Relaxed crystal structures

Zr3Ni2Si3 (Cmcm), relaxed in r2SCAN:
{"group": "Cmcm", "cell": {"a": 3.854, "b": 9.929, "c": 13.009}, "sites": [["Zr", "8f", 0, 0.4254, 0.117], ["Zr", "4c", 0, 0.1339, 0.25], ["Ni", "8f", 0, 0.7186, 0.0866], ["Si", "8f", 0, 0.1119, 0.0407], ["Si", "4c", 0, 0.8367, 0.25]]}

Ti3Ni2Si3 (Cmcm), relaxed in r2SCAN:
{"group": "Cmcm", "cell": {"a": 3.698, "b": 9.543, "c": 12.271}, "sites": [["Ti", "8f", 0, 0.4307, 0.1183], ["Ti", "4c", 0, 0.138, 0.25], ["Ni", "8f", 0, 0.7221, 0.0886], ["Si", "8f", 0, 0.1089, 0.0429], ["Si", "4c", 0, 0.8473, 0.25]]}

Zr12Ni13Si11 (Pm), relaxed in r2SCAN:
{"group": "Pm", "cell": {"a": 6.457, "b": 11.418, "c": 7.232, "beta": 90.48}, "sites": [["Zr", "1a", 0.0152, 0, 0.187], ["Zr", "2c", 0.0149, 0.3329, 0.182], ["Zr", "1a", 0.5261, 0, 0.3251], ["Zr", "2c", 0.5152, 0.3334, 0.3084], ["Zr", "1b", 0.9869, 0.5, 0.8091], ["Zr", "2c", 0.9814, 0.1617, 0.8021], ["Zr", "1b", 0.4867, 0.5, 0.6845], ["Zr", "2c", 0.491, 0.1666, 0.6889], ["Ni", "1a", 0.7701, 0, 0.6136], ["Ni", "1a", 0.1491, 0, 0.5607], ["Ni", "2c", 0.1435, 0.3345, 0.5593], ["Ni", "1a", 0.63, 0, 0.9463], ["Ni", "2c", 0.6409, 0.333, 0.9336], ["Ni", "1b", 0.8611, 0.5, 0.4336], ["Ni", "2c", 0.8594, 0.1699, 0.4278], ["Ni", "1b", 0.3594, 0.5, 0.0576], ["Ni", "2c", 0.3576, 0.1658, 0.0621], ["Si", "2c", 0.7781, 0.3338, 0.6052], ["Si", "1a", 0.274, 0, 0.8872], ["Si", "2c", 0.2741, 0.3319, 0.8846], ["Si", "1b", 0.2256, 0.5, 0.3845], ["Si", "2c", 0.2265, 0.1668, 0.388], ["Si", "1b", 0.7247, 0.5, 0.1061], ["Si", "2c", 0.7231, 0.1666, 0.1063]]}

Zr3Ni2Si3 (Pnma), relaxed in r2SCAN:
{"group": "Pnma", "cell": {"a": 19.519, "b": 3.841, "c": 7.079}, "sites": [["Zr", "4c", 0.0004, 0.25, 0.2294], ["Zr", "4c", 0.1698, 0.25, 0.3251], ["Zr", "4c", 0.3351, 0.25, 0.2172], ["Ni", "4c", 0.2138, 0.25, 0.9557], ["Ni", "4c", 0.3798, 0.25, 0.5795], ["Si", "4c", 0.9239, 0.25, 0.5901], ["Si", "4c", 0.0892, 0.25, 0.9223], ["Si", "4c", 0.2581, 0.25, 0.6267]]}

Zr3NiSi3 (Pnma), no spin, relaxed in r2SCAN:
{"group": "Pnma", "cell": {"a": 19.742, "b": 3.878, "c": 6.823}, "sites": [["Zr", "4c", -0.0026, 0.25, 0.2437], ["Zr", "4c", 0.1662, 0.25, 0.2808], ["Zr", "4c", 0.3351, 0.25, 0.2198], ["Ni", "4c", 0.2204, 0.25, 0.9253], ["Si", "4c", 0.9229, 0.25, 0.5917], ["Si", "4c", 0.0902, 0.25, 0.9268], ["Si", "4c", 0.2532, 0.25, 0.591]]}

Zr3Ni2Si3 (P-62m), relaxed in r2SCAN:
{"group": "P-62m", "cell": {"a": 6.225, "c": 3.895}, "sites": [["Zr", "3g", 0.6322, 0, 0.5], ["Ni", "2c", "1/3", "2/3", 0], ["Si", "3f", 0.2749, 0, 0]]}
